Relaxed point defects in V6C5 (P3112)

Each is one defect in a periodic cell, named by the atoms that it adds and removes. Nearby atoms may have rearranged, and its site needn't be the most stable one. Unless it was free, the lattice is the bulk crystal's, which may come from another functional.

Cd in place of one V atom (C45CdV53), relaxed in r2SCAN:
99
Lattice="-7.6242 -4.4018 0 7.6242 -4.4018 0 0 0 14.3" pbc="T T T"
C -5.915 -3.432 0.001
V -4.119 -6.26 1.146
V 0.967 -6.175 1.141
V -1.609 -5.003 1.088
V 3.495 -4.978 1.054
V 0.957 -0.639 1.056
V -4.328 -3.428 1.161
V 0.722 -3.421 1.16
V 5.817 -3.427 1.16
V -1.6 -1.829 1.18
C 2.599 -6.264 2.329
C -5.018 -4.955 2.335
C -2.528 -6.346 2.376
C 0.007 -4.869 2.389
C 5.094 -4.872 2.379
C 0.008 -1.945 2.389
Cd 1.181 -7.828 3.229
V 4.141 -6.253 3.578
V -0.972 -6.179 3.624
V -0.722 -3.423 3.608
V 4.374 -3.421 3.598
V 1.626 -1.86 3.599
V -3.475 -4.962 3.685
V 1.628 -4.976 3.708
V -0.955 -0.642 3.72
C -4.252 -6.342 4.772
C -1.747 -4.851 4.799
C 3.356 -4.887 4.771
C -4.204 -3.437 4.779
C 0.853 -3.437 4.784
C 5.934 -3.43 4.781
C -1.717 -1.98 4.797
C 0.806 -6.267 4.864
C 0.765 -0.566 4.858
V 0.048 -7.685 5.899
V -2.489 -6.475 5.945
V 2.621 -6.521 5.905
V -5.252 -4.889 5.934
V -2.477 -3.321 5.897
V 2.6 -3.307 5.866
V -0.175 -4.867 5.975
V 4.914 -4.896 5.955
V 0.053 -2.11 5.966
C 1.676 -7.832 7.154
C -0.873 -6.359 7.172
C 4.214 -6.364 7.16
C -0.875 -3.431 7.197
C 4.215 -3.434 7.156
C 1.682 -1.969 7.163
V -1.765 -7.709 8.371
V 0.774 -6.482 8.371
V -4.305 -3.305 8.372
V 0.783 -3.307 8.38
V -1.768 -2.078 8.374
V 3.318 -2.079 8.356
V -6.65 -4.895 8.451
V -1.569 -4.895 8.462
V 3.513 -4.893 8.452
C 0.005 -7.853 9.539
C -2.537 -6.343 9.54
C 2.544 -6.34 9.536
C -5.079 -4.895 9.533
C 0.003 -4.898 9.542
C 5.083 -4.894 9.541
C -2.54 -3.449 9.543
C 2.549 -3.449 9.539
C 0.005 -1.938 9.54
V -3.511 -4.893 10.62
V 1.575 -4.894 10.624
V 6.658 -4.893 10.624
V 1.771 -7.708 10.702
V -0.766 -6.485 10.719
V -0.772 -3.302 10.703
V 4.314 -3.304 10.702
V -3.312 -2.081 10.717
V 1.772 -2.081 10.71
C -1.66 -7.836 11.914
C -4.204 -6.361 11.91
C 0.876 -6.366 11.916
C -4.207 -3.434 11.916
C 0.874 -3.433 11.91
C -1.669 -1.967 11.915
V -2.58 -6.469 13.121
V 2.493 -6.479 13.124
V -4.912 -4.892 13.112
V 0.166 -4.886 13.11
V 5.254 -4.89 13.117
V -0.053 -2.082 13.125
V -0.036 -7.715 13.214
V -2.585 -3.316 13.215
V 2.512 -3.318 13.19
C -0.817 -6.353 14.297
C -3.336 -4.885 14.288
C 1.752 -4.854 14.273
C -0.845 -3.433 14.297
C 4.261 -3.432 14.272
C 1.728 -1.975 14.275
C -3.357 -1.948 14.289
C -0.797 -0.48 14.295
